Relaxed structures: MgY2Te4

In MgY2Te4, one Te atom in 16 was replaced by P, Se or Bi. All runs used one cell of 28 atoms, in which the atoms and the lattice relaxed.

MgY2Te4 (I41/amd), relaxed in PBEsol:
{"group": "I4_1/amd", "origin": 2, "cell": {"a": 8.78, "c": 12.39}, "sites": [["Mg", "4b", 0, 0.25, 0.375], ["Te", "16h", 0, 0.0094, 0.7542], ["Y", "8c", 0, 0, 0]]}

MgY2Te4 (I41/amd), relaxed in r2SCAN:
{"group": "I4_1/amd", "origin": 2, "cell": {"a": 8.872, "c": 12.534}, "sites": [["Mg", "4b", 0, 0.25, 0.375], ["Te", "16h", 0, 0.0086, 0.7541], ["Y", "8c", 0, 0, 0]]}

P substituting for Te in MgY2Te4 (I41/amd), 1 in 16, relaxed in PBEsol:
28
Lattice="-6.1467 -6.1467 -0.0045 -6.1129 6.1129 0 -0.0046 -0.0046 -12.4326" pbc="T T T"
Y -7.697 -1.584 -10.943
Te -4.657 -1.499 -10.926
Te -7.612 1.456 -10.926
Y -4.575 1.538 -10.882
Te -1.53 1.512 -10.855
Te -4.601 4.583 -10.855
Mg -3.045 -3.045 -9.294
Te -7.726 -1.613 -7.894
Y -1.526 1.496 -7.8
Te -4.559 1.554 -7.842
Y -4.617 4.587 -7.8
Te -4.643 -4.643 -7.678
Te -1.523 -1.523 -7.558
Mg -6.157 -0.044 -6.233
Te -7.632 -4.625 -4.752
Te -10.738 -1.52 -4.752
Y -4.598 -4.598 -4.625
Te -4.56 -1.566 -4.569
Te -7.679 1.553 -4.569
Y -1.512 -1.512 -4.431
Mg -9.139 -3.026 -3.063
P -1.71 -1.71 -1.726
Te -4.61 -4.61 -1.576
Y -4.411 -1.543 -1.531
Te -7.522 -1.409 -1.525
Te -4.601 1.511 -1.482
Y -7.656 1.702 -1.531
Mg -0.264 -0.264 -0.28

P substituting for Te in MgY2Te4 (I41/amd), 1 in 16, relaxed in r2SCAN:
28
Lattice="-6.2179 -6.2179 -0.0008 -6.1925 6.1925 0 -0.0009 -0.0009 -12.5449" pbc="T T T"
Y -7.781 -1.589 -11.028
Te -4.7 -1.516 -11.021
Te -7.708 1.493 -11.021
Te -1.558 1.54 -10.958
Y -4.634 1.558 -10.977
Te -4.652 4.634 -10.958
Mg -3.084 -3.084 -9.376
Te -7.815 -1.622 -7.942
Y -1.546 1.52 -7.862
Te -4.614 1.578 -7.903
Y -4.673 4.646 -7.862
Te -4.699 -4.699 -7.762
Te -1.533 -1.533 -7.659
Mg -6.224 -0.031 -6.282
Te -7.721 -4.68 -4.771
Te -10.872 -1.528 -4.771
Y -4.65 -4.65 -4.674
Te -4.615 -1.584 -4.623
Te -7.776 1.577 -4.623
Y -1.532 -1.532 -4.476
Mg -9.25 -3.057 -3.093
P -1.719 -1.719 -1.731
Te -4.663 -4.663 -1.594
Y -4.461 -1.557 -1.549
Te -7.623 -1.431 -1.532
Te -4.655 1.538 -1.502
Y -7.75 1.732 -1.549
Mg -0.261 -0.261 -0.269

Se substituting for Te in MgY2Te4 (I41/amd), 1 in 16, relaxed in PBEsol:
28
Lattice="-6.1737 -6.1737 0.0126 -6.1856 6.1856 0 0.0126 0.0126 -12.3321" pbc="T T T"
Y -7.728 -1.543 -10.824
Te -4.678 -1.47 -10.82
Te -7.656 1.508 -10.82
Y -4.615 1.571 -10.788
Te -1.567 1.576 -10.779
Te -4.61 4.619 -10.779
Mg -3.068 -3.068 -9.221
Te -7.777 -1.592 -7.778
Te -4.572 1.614 -7.751
Y -1.535 1.538 -7.723
Y -4.647 4.65 -7.723
Te -4.673 -4.673 -7.632
Te -1.494 -1.494 -7.574
Mg -6.18 0.006 -6.159
Te -7.652 -4.66 -4.657
Te -10.846 -1.467 -4.657
Y -4.614 -4.614 -4.591
Te -4.556 -1.573 -4.551
Te -7.759 1.629 -4.551
Y -1.519 -1.519 -4.505
Mg -9.228 -3.042 -3.046
Se -1.68 -1.68 -1.651
Te -4.594 -4.594 -1.543
Y -4.541 -1.539 -1.515
Te -7.6 -1.415 -1.513
Te -4.676 1.509 -1.493
Y -7.724 1.645 -1.515
Mg -0.155 -0.155 -0.161

Se substituting for Te in MgY2Te4 (I41/amd), 1 in 16, relaxed in r2SCAN:
28
Lattice="-6.2371 -6.2371 0.0126 -6.2497 6.2497 0 0.0126 0.0126 -12.4749" pbc="T T T"
Y -7.805 -1.555 -10.944
Te -4.716 -1.493 -10.949
Te -7.743 1.534 -10.949
Y -4.666 1.584 -10.913
Te -1.586 1.589 -10.904
Te -4.661 4.664 -10.904
Mg -3.101 -3.101 -9.327
Te -7.851 -1.602 -7.86
Te -4.624 1.625 -7.839
Y -1.552 1.556 -7.809
Y -4.694 4.698 -7.809
Te -4.718 -4.718 -7.727
Te -1.511 -1.511 -7.671
Mg -6.24 0.009 -6.228
Te -7.737 -4.707 -4.704
Te -10.957 -1.487 -4.704
Y -4.662 -4.662 -4.649
Te -4.609 -1.587 -4.606
Y -1.537 -1.537 -4.561
Te -7.837 1.641 -4.606
Mg -9.322 -3.072 -3.083
Se -1.687 -1.687 -1.667
Te -4.645 -4.645 -1.57
Y -4.59 -1.553 -1.536
Te -7.688 -1.438 -1.524
Te -4.717 1.533 -1.511
Y -7.802 1.66 -1.536
Mg -0.151 -0.151 -0.156

Bi substituting for Te in MgY2Te4 (I41/amd), 1 in 16, relaxed in PBEsol:
28
Lattice="-6.2328 -6.2328 -0.048 -6.1282 6.1282 0 -0.0478 -0.0478 -12.5286" pbc="T T T"
Mg -6.249 -6.249 -12.512
Te -4.714 -1.569 -11.087
Te -7.697 1.414 -11.087
Y -7.756 -1.628 -10.968
Y -4.653 1.476 -10.967
Te -7.848 -4.659 -10.903
Te -10.787 -1.72 -10.903
Mg -3.149 -3.149 -9.415
Y -7.797 -4.726 -7.863
Y -10.855 -1.669 -7.863
Te -7.812 -1.684 -7.929
Te -4.609 1.52 -7.921
Te -4.752 -4.752 -7.792
Te -1.539 -1.539 -7.802
Mg -6.212 -0.084 -6.314
Y -1.619 -1.619 -4.758
Te -1.529 1.437 -4.77
Te -4.691 4.6 -4.77
Y -4.715 -4.715 -4.742
Te -4.66 -1.675 -4.657
Te -7.803 1.468 -4.657
Mg -9.295 -3.167 -3.172
Te -4.64 -4.64 -1.69
Y -4.669 -1.616 -1.613
Bi -1.541 -1.541 -1.649
Y -7.744 1.46 -1.613
Te -7.701 -1.573 -1.511
Te -4.663 1.465 -1.504

Bi substituting for Te in MgY2Te4 (I41/amd), 1 in 16, relaxed in r2SCAN:
28
Lattice="-6.3014 -6.3014 -0.04 -6.2091 6.2091 0 -0.0399 -0.0399 -12.6387" pbc="T T T"
Mg -6.31 -6.31 -12.616
Te -4.767 -1.578 -11.166
Te -7.787 1.442 -11.166
Y -7.846 -1.637 -11.061
Y -4.705 1.504 -11.062
Te -7.931 -4.704 -11.002
Te -10.913 -1.722 -11.002
Mg -3.177 -3.177 -9.497
Te -7.9 -1.69 -7.985
Te -4.662 1.547 -7.978
Te -4.799 -4.799 -7.865
Te -1.553 -1.553 -7.872
Y -1.58 1.53 -7.887
Y -4.679 4.63 -7.887
Mg -6.283 -0.074 -6.361
Y -4.758 -4.758 -4.78
Y -1.625 -1.625 -4.787
Te -1.539 1.469 -4.805
Te -4.74 4.67 -4.805
Te -4.704 -1.68 -4.704
Te -7.889 1.505 -4.704
Mg -9.409 -3.2 -3.198
Te -4.691 -4.691 -1.688
Y -4.725 -1.633 -1.622
Bi -1.56 -1.56 -1.643
Y -7.843 1.484 -1.622
Te -7.795 -1.586 -1.533
Te -4.721 1.488 -1.525
